Relaxed surfaces of TiGeAl2 (I4/mmm)

Miller indices refer to the conventional cell with roughly a = 3.8 Å, c = 8.7 Å. A slab's termination, or an adsorbate's site, needn't be the most stable one. Unless it was free, the lattice is the bulk crystal's, which may come from another functional.

A (114) slab (28 Al, 14 Ge and 14 Ti atoms), relaxed in r2SCAN:
56
Lattice="5.3307 0 0 0 13.7756 0 0 0 26.5151" pbc="T T F"
Ge 2.665 0.178 7.321
Ti 0 13.729 7.549
Al 1.339 9.352 8.059
Al 3.991 9.352 8.059
Al 1.299 2.413 8.196
Al 4.032 2.413 8.196
Ge 2.665 4.684 8.659
Ge 0 11.521 8.755
Ti 2.665 11.736 9.027
Ti 0 4.709 9.107
Al 1.314 7.17 9.719
Al 4.017 7.17 9.719
Al 1.327 0.332 9.917
Al 4.003 0.332 9.917
Ge 2.665 9.58 10.58
Ge 0 2.684 10.71
Ti 0 9.642 10.711
Ti 2.665 2.73 10.753
Al 1.341 5.153 11.514
Al 3.99 5.153 11.514
Al 1.32 12.043 11.561
Al 4.01 12.043 11.561
Ge 0 7.554 12.293
Ge 2.665 0.677 12.439
Ti 2.665 7.582 12.374
Ti 0 0.676 12.464
Al 1.327 3.112 13.258
Al 4.004 3.112 13.258
Al 1.33 10 13.258
Al 4.001 10 13.258
Ti 0 5.548 14.051
Ge 2.665 5.547 14.076
Ti 2.665 12.417 14.141
Ge 0 12.445 14.222
Al 1.341 1.071 15.002
Al 3.99 1.071 15.002
Al 1.32 7.956 14.954
Al 4.01 7.956 14.954
Ge 0 3.539 15.805
Ti 2.665 3.493 15.762
Ti 0 10.357 15.804
Ge 2.665 10.419 15.935
Al 1.327 5.892 16.598
Al 4.003 5.892 16.598
Al 1.314 12.829 16.796
Al 4.017 12.829 16.796
Ti 0 1.514 17.408
Ti 2.665 8.263 17.488
Ge 0 8.478 17.761
Ge 2.665 1.54 17.856
Al 1.299 3.81 18.319
Al 4.032 3.81 18.319
Al 1.339 10.648 18.456
Al 3.991 10.648 18.456
Ti 0 6.271 18.966
Ge 2.665 6.046 19.194
